Relaxed structures: C2/m Ni3Sn4(001) on I4/mmm Sr2TiO4(001)

3 cells of Ni3Sn4(001) on 5 of Sr2TiO4(001), with [130] along [2-10]; the film is strained by +1.2% and +1.1% in the plane and −0.8% along its normal. The learned potential PET-MAD placed the film on the substrate, for up to three pairs of terminations. DFT then relaxed up to 6 Å on each side of the interface, with the rest of the substrate held and the rest of the film rigid, and the same atoms of each slab alone.

The interface (27 Ni, 60 O, 36 Sn, 30 Sr and 15 Ti atoms), relaxed in r2SCAN+rVV10:
168
Lattice="3.8813 7.7626 0 -7.7626 3.8813 0 0 0 46.08" pbc="T T F"
O -3.888 3.88 6.974
O -0.007 3.88 6.974
O -3.888 7.762 6.974
O -0.007 7.762 6.974
O 3.874 7.762 6.974
Sr -1.936 1.946 7.14
Sr -5.817 5.828 7.14
Sr -1.936 5.828 7.14
Sr 1.946 5.828 7.14
Sr -1.936 9.709 7.14
Ti 0.002 0.004 8.914
O -3.884 1.941 8.926
O -0.003 1.942 8.926
O -5.825 3.882 8.928
Ti -3.879 3.885 8.914
O -1.944 3.882 8.928
Ti 0.002 3.885 8.914
O 1.937 3.883 8.928
O -3.884 5.823 8.926
O -0.003 5.823 8.926
Ti -3.879 7.767 8.914
O -1.944 7.764 8.928
Ti 0.002 7.767 8.914
O 1.937 7.764 8.928
O -3.884 9.704 8.926
Sr -1.939 1.944 10.772
Sr -5.82 5.825 10.772
Sr -1.939 5.825 10.772
Sr 1.942 5.825 10.772
Sr -1.939 9.706 10.772
O -3.886 3.882 10.927
O -0.005 3.882 10.927
O -3.886 7.764 10.927
O -0.005 7.763 10.927
O 3.876 7.763 10.927
O -1.941 1.941 13.24
O -5.822 5.822 13.24
O -1.941 5.822 13.24
O 1.941 5.822 13.24
O -1.941 9.703 13.24
Sr 0 0 13.399
Sr -3.881 3.881 13.399
Sr 0 3.881 13.399
Sr -3.881 7.763 13.399
Sr 0 7.763 13.399
O -3.881 1.941 15.23
Ti -1.941 1.941 15.23
O 0 1.941 15.23
O -5.822 3.881 15.23
O -1.941 3.881 15.23
O 1.941 3.881 15.23
Ti -5.822 5.822 15.23
O -3.881 5.822 15.23
Ti -1.941 5.822 15.23
O 0 5.822 15.23
Ti 1.941 5.822 15.23
O -1.941 7.763 15.23
O 1.941 7.763 15.23
O -3.881 9.703 15.23
Ti -1.941 9.703 15.23
Sr 0 0 17.061
Sr -3.881 3.881 17.061
Sr 0 3.881 17.061
Sr -3.881 7.763 17.061
Sr 0 7.763 17.061
O -1.941 1.941 17.22
O -5.822 5.822 17.22
O -1.941 5.822 17.22
O 1.941 5.822 17.22
O -1.941 9.703 17.22
O 0.029 3.889 19.487
O -3.869 7.696 19.538
O -0.072 7.802 19.5
O -3.802 11.601 19.508
O -3.93 3.953 19.57
Sr -1.907 1.909 19.695
Sr -5.905 5.8 19.686
Sr -1.854 5.824 19.686
Sr 1.899 5.857 19.686
Sr -1.925 9.721 19.702
Ti -3.889 7.743 21.381
O 1.937 7.76 21.438
O -0.001 1.926 21.478
O -3.872 1.989 21.532
Ti -3.862 3.891 21.454
O -1.948 3.897 21.463
O 0.006 5.833 21.497
O -5.795 7.751 21.54
O -3.882 9.653 21.534
O -5.782 3.876 21.649
Ti -0.007 3.882 21.552
O -1.985 7.76 21.588
Ti 0.009 7.775 21.569
Ti -3.884 11.635 21.579
O -3.88 5.835 21.677
Sr 1.948 5.813 23.348
Sr -1.918 1.938 23.411
O -0.036 3.86 23.391
Sr -5.872 5.826 23.391
Sr -1.903 5.831 23.428
O 3.794 7.744 23.416
O 0.008 7.815 23.404
Sr -1.982 9.639 23.425
O -3.603 3.876 23.753
O -3.96 7.857 23.908
Sn -3.602 3.807 25.908
Sn -4.526 7.732 25.971
Ni -0.371 9.107 26.225
Ni 1.018 5.258 26.255
Ni -5.566 5.37 26.306
Sn 1.77 7.678 26.294
Sn 0.092 2.876 26.623
Sn -1.15 6.667 26.701
Sn -2.515 10.656 26.678
Ni -2.181 2.166 27.49
Ni -3.431 5.926 27.493
Ni -4.695 9.794 27.615
Sn -5.675 5.223 28.722
Sn 0.803 5.181 28.698
Sn -0.52 9.11 28.671
Sn -2.362 4.172 29.138
Sn -3.629 8.008 29.153
Sn 2.809 8.06 29.167
Ni -0.139 2.743 29.297
Ni -1.412 6.621 29.323
Ni -2.703 10.511 29.314
Ni -6.828 4.817 30.962
Ni -0.359 4.817 30.962
Ni -1.653 8.698 30.962
Sn -4.543 3.426 31.07
Sn -5.836 7.307 31.07
Sn 0.632 7.307 31.07
Sn -1.204 2.386 31.698
Sn -2.498 6.267 31.698
Sn -3.792 10.149 31.698
Ni -4.739 5.535 32.633
Ni 1.73 5.535 32.633
Ni 0.436 9.416 32.633
Sn -6.978 4.804 33.572
Sn -0.509 4.804 33.572
Sn -1.803 8.685 33.572
Sn -3.635 3.767 34.194
Sn -4.929 7.648 34.194
Sn 1.54 7.648 34.194
Ni -1.354 2.374 34.308
Ni -2.648 6.256 34.308
Ni -3.942 10.137 34.308
Ni -0.322 0.558 35.93
Ni -1.616 4.439 35.93
Ni -2.91 8.32 35.93
Sn -5.845 3.03 36.095
Sn 0.624 3.03 36.095
Sn -0.67 6.911 36.095
Sn -2.468 1.997 36.607
Sn -3.762 5.879 36.607
Sn 2.707 5.879 36.607
Ni -6.042 5.12 37.639
Ni 0.427 5.12 37.639
Ni -0.867 9.002 37.639
Sn -0.493 0.498 38.668
Sn -1.787 4.379 38.668
Sn -3.081 8.261 38.668
Ni -2.663 1.932 39.042
Ni -3.957 5.813 39.042
Ni 2.512 5.813 39.042
Sn -4.795 3.38 39.107
Sn 1.673 3.38 39.107
Sn 0.38 7.262 39.107

The strained slab of C2/m Ni3Sn4(001) alone (27 Ni and 36 Sn atoms), relaxed in r2SCAN+rVV10:
63
Lattice="3.8813 7.7626 0 -7.7626 3.8813 0 0 0 26.88" pbc="T T F"
Sn -3.361 3.835 6.949
Sn -4.655 7.716 6.949
Sn 1.814 7.716 6.949
Ni -5.503 5.276 7.036
Ni 0.966 5.276 7.036
Ni -0.328 9.158 7.036
Sn 0.097 2.83 7.422
Sn -1.196 6.712 7.422
Sn -2.49 10.593 7.422
Ni -2.136 2.087 8.441
Ni -3.43 5.968 8.441
Ni -4.724 9.85 8.441
Sn -5.706 5.209 9.464
Sn 0.763 5.209 9.464
Sn -0.531 9.09 9.464
Sn -2.36 4.169 9.97
Sn -3.654 8.05 9.97
Sn 2.815 8.05 9.97
Ni -0.116 2.759 10.13
Ni -1.409 6.641 10.13
Ni -2.703 10.522 10.13
Ni -6.831 4.829 11.769
Ni -0.362 4.829 11.769
Ni -1.656 8.71 11.769
Sn -4.545 3.438 11.877
Sn -5.839 7.319 11.877
Sn 0.63 7.319 11.877
Sn -1.207 2.398 12.505
Sn -2.501 6.279 12.505
Sn -3.795 10.161 12.505
Ni -4.742 5.547 13.44
Ni 1.727 5.547 13.44
Ni 0.433 9.428 13.44
Sn -6.981 4.816 14.379
Sn -0.512 4.816 14.379
Sn -1.806 8.697 14.379
Sn -3.638 3.779 15.001
Sn -4.932 7.661 15.001
Sn 1.537 7.661 15.001
Ni -1.357 2.387 15.115
Ni -2.651 6.268 15.115
Ni -3.944 10.149 15.115
Ni -0.325 0.57 16.737
Ni -1.619 4.452 16.737
Ni -2.913 8.333 16.737
Sn -5.848 3.042 16.902
Sn 0.621 3.042 16.902
Sn -0.673 6.923 16.902
Sn -2.471 2.01 17.414
Sn -3.765 5.891 17.414
Sn 2.704 5.891 17.414
Ni -6.045 5.133 18.446
Ni 0.424 5.133 18.446
Ni -0.87 9.014 18.446
Sn -0.496 0.51 19.475
Sn -1.79 4.392 19.475
Sn -3.084 8.273 19.475
Ni -2.666 1.944 19.85
Ni -3.96 5.825 19.85
Ni 2.509 5.825 19.85
Sn -4.798 3.393 19.914
Sn 1.67 3.393 19.914
Sn 0.377 7.274 19.914
